Relaxed surfaces of ZrPd3 (Pm-3m)

Miller indices refer to the conventional cell with roughly a = 4.0 Å. A slab's termination, or an adsorbate's site, needn't be the most stable one. Unless it was free, the lattice is the bulk crystal's, which may come from another functional.

A (100) slab (6 Pd and 2 Zr atoms), relaxed in RPBE with the first 4 atoms held:
8
Lattice="4.0584 0 0 0 4.0584 0 0 0 21.0876" pbc="T T F"
Pd 2.029 0 9.529
Pd 0 2.029 9.529
Zr 0 0 11.558
Pd 2.029 2.029 11.558
Zr 0 0 7.548
Pd 2.029 2.029 7.573
Pd 2.029 0 13.448
Pd 0 2.029 13.448

A (100) slab (6 Pd and 2 Zr atoms), relaxed in RPBE with the first 4 atoms held:
8
Lattice="4.0584 0 0 0 4.0584 0 0 0 21.0876" pbc="T T F"
Zr 0 0 6.298
Pd 2.029 2.029 6.323
Pd 2.029 0 8.279
Pd 0 2.029 8.279
Pd 2.029 2.029 10.31
Zr 0 0 10.456
Pd 2.029 0 12.278
Pd 0 2.029 12.278

A (100) slab (6 Pd and 2 Zr atoms), relaxed in RPBE with the first 4 atoms held:
8
Lattice="4.0584 0 0 0 4.0584 0 0 0 21.0876" pbc="T T F"
Pd 2.029 0 6.39
Pd 0 2.029 6.39
Zr 0 0 8.279
Pd 2.029 2.029 8.279
Pd 2.029 0 10.389
Pd 0 2.029 10.389
Zr 0 0 12.342
Pd 2.029 2.029 12.339

A (100) slab with CO added as an adsorbate (1 C, 1 O, 12 Pd and 4 Zr atoms), relaxed in RPBE with the first 8 atoms held:
18
Lattice="4.0584 4.0584 0 -4.0584 4.0584 0 0 0 21.0876" pbc="T T F"
Pd 0 2.029 6.39
Pd -2.029 4.058 6.39
Pd 2.029 4.058 6.39
Pd 0 6.088 6.39
Zr 0 0 8.279
Pd -2.029 2.029 8.279
Pd 2.029 2.029 8.279
Zr 0 4.058 8.279
Pd 2.029 4.058 10.348
Pd -0.017 2.025 10.365
Pd -2.03 4.058 10.371
Pd -0.018 6.092 10.365
Pd 2.005 2.036 12.293
Pd 2.006 6.081 12.292
Zr 0.03 4.059 12.404
Zr -3.957 4.059 12.458
C 1.931 4.057 13.544
O 2.998 4.058 14.272

A (100) slab with CO added as an adsorbate (1 C, 1 O, 12 Pd and 4 Zr atoms), relaxed in RPBE with the first 8 atoms held:
18
Lattice="4.0584 4.0584 0 -4.0584 4.0584 0 0 0 21.0876" pbc="T T F"
Pd 0 2.029 6.39
Pd -2.029 4.058 6.39
Pd 2.029 4.058 6.39
Pd 0 6.088 6.39
Zr 0 0 8.279
Pd -2.029 2.029 8.279
Pd 2.029 2.029 8.279
Zr 0 4.058 8.279
Pd 0 2.036 10.382
Pd -2.022 4.059 10.385
Pd 2.026 4.06 10.376
Pd 0 6.085 10.379
Pd -2.035 2.042 12.334
Zr 0.022 4.064 12.317
Pd -2.04 6.075 12.333
Zr 4.01 4.05 12.423
C 3.625 3.965 14.688
O 3.438 3.924 15.827

A (100) slab with CO added as an adsorbate (1 C, 1 O, 12 Pd and 4 Zr atoms), relaxed in RPBE with the first 8 atoms held:
18
Lattice="4.0584 4.0584 0 -4.0584 4.0584 0 0 0 21.0876" pbc="T T F"
Pd 0 2.029 6.39
Pd -2.029 4.058 6.39
Pd 2.029 4.058 6.39
Pd 0 6.088 6.39
Zr 0 0 8.279
Pd -2.029 2.029 8.279
Pd 2.029 2.029 8.279
Zr 0 4.058 8.279
Pd -0.012 2.029 10.422
Pd -2.029 4.047 10.422
Pd 2.029 4.07 10.422
Pd 0.011 6.088 10.423
Zr 0 0.001 12.316
Zr 0 4.058 12.316
Pd 2.029 2.029 12.384
Pd 2.028 6.088 12.45
C 2.025 6.088 14.359
O 2.023 6.088 15.52
